Relaxed structures: BiOBr on PtSTe

In the stack, the two sheets are strained by up to about 3% to share a cell.

The stack (Bi24Br24O24Pt15S15Te15), relaxed in r2SCAN+rVV10:
117
Lattice="11.1476 0 0 -5.5738 16.4019 0 0 0 26.0137" pbc="T T F"
S 1.859 1.102 6.999
S 5.567 1.107 6.994
S 9.295 1.108 6.993
S 0.005 4.385 6.996
S 3.712 4.382 6.996
S 7.431 4.39 6.995
S -1.855 7.668 6.997
S 1.858 7.66 6.994
S 5.571 7.667 6.996
S -3.716 10.948 7
S -0.002 10.945 6.994
S 3.718 10.944 6.993
S -1.861 14.227 6.999
S 1.857 14.226 6.991
S 5.579 14.227 6.997
Pt 0.001 0.003 8.211
Pt 3.715 0.002 8.213
Pt 7.431 0.004 8.195
Pt 1.858 3.28 8.211
Pt 5.572 3.285 8.206
Pt 9.291 3.285 8.203
Pt 0.001 6.562 8.208
Pt 3.715 6.56 8.207
Pt 7.431 6.566 8.207
Pt -1.857 9.845 8.211
Pt 1.858 9.839 8.199
Pt 5.573 9.844 8.21
Pt -3.716 13.124 8.216
Pt 0 13.123 8.204
Pt 3.717 13.123 8.2
Te 7.434 2.179 9.639
Te 1.86 12.007 9.636
Te 0.011 15.295 9.648
Te 3.706 15.295 9.641
Te -0.007 2.173 9.659
Te 3.721 2.17 9.661
Te 1.858 5.445 9.657
Te 5.578 5.456 9.655
Te 9.285 5.459 9.654
Te 0.004 8.73 9.653
Te 3.712 8.727 9.65
Te 7.432 8.739 9.661
Te -1.854 12.015 9.663
Te 5.568 12.014 9.66
Te -3.717 15.293 9.667
Br 1.706 1.536 13.309
Br 7.274 1.523 13.333
Br -1.079 4.262 13.313
Br 4.486 4.267 13.31
Br 1.703 7.014 13.309
Br 7.277 6.997 13.308
Br -1.09 9.743 13.312
Br 4.497 9.747 13.316
Br -3.868 12.474 13.31
Br 1.7 12.482 13.338
Br -1.095 15.205 13.323
Br 4.502 15.204 13.331
Bi 4.488 1.537 14.915
Bi 10.066 1.537 14.917
Bi 1.703 4.269 14.915
Bi 7.277 4.272 14.917
Bi -1.084 7.005 14.916
Bi 4.491 7.004 14.916
Bi 1.703 9.736 14.918
Bi 7.277 9.739 14.914
Bi -1.086 12.472 14.915
Bi 4.493 12.471 14.917
Bi -3.87 15.205 14.913
Bi 1.703 15.206 14.919
O 0.311 0.172 16.166
O 3.097 0.171 16.166
O 5.883 0.17 16.167
O 8.671 0.17 16.167
O 0.311 2.904 16.165
O 3.096 2.905 16.165
O 5.883 2.905 16.165
O 8.672 2.905 16.165
O 0.31 5.638 16.164
O 3.098 5.638 16.164
O 5.884 5.638 16.164
O 8.671 5.637 16.164
O -2.476 8.37 16.164
O 0.31 8.371 16.164
O 3.097 8.372 16.164
O 5.884 8.37 16.164
O -2.477 11.104 16.165
O 0.309 11.104 16.166
O 3.098 11.104 16.166
O 5.885 11.105 16.165
O -2.477 13.838 16.166
O 0.309 13.839 16.167
O 3.098 13.839 16.167
O 5.885 13.837 16.167
Bi 1.703 1.535 17.424
Bi 7.277 1.536 17.422
Bi -1.083 4.269 17.423
Bi 4.49 4.269 17.423
Bi 1.703 7.003 17.423
Bi 7.277 7.005 17.424
Bi -1.084 9.74 17.423
Bi 4.49 9.739 17.423
Bi -3.87 12.473 17.424
Bi 1.703 12.472 17.422
Bi -1.084 15.205 17.423
Bi 4.49 15.205 17.423
Br 4.491 1.538 19.012
Br 10.064 1.538 19.011
Br 1.703 4.272 19.011
Br 7.277 4.271 19.011
Br -1.083 7.004 19.011
Br 4.49 7.004 19.011
Br 1.704 9.737 19.011
Br 7.277 9.737 19.011
Br -1.083 12.471 19.012
Br 4.49 12.471 19.012
Br -3.87 15.205 19.012
Br 1.704 15.205 19.012
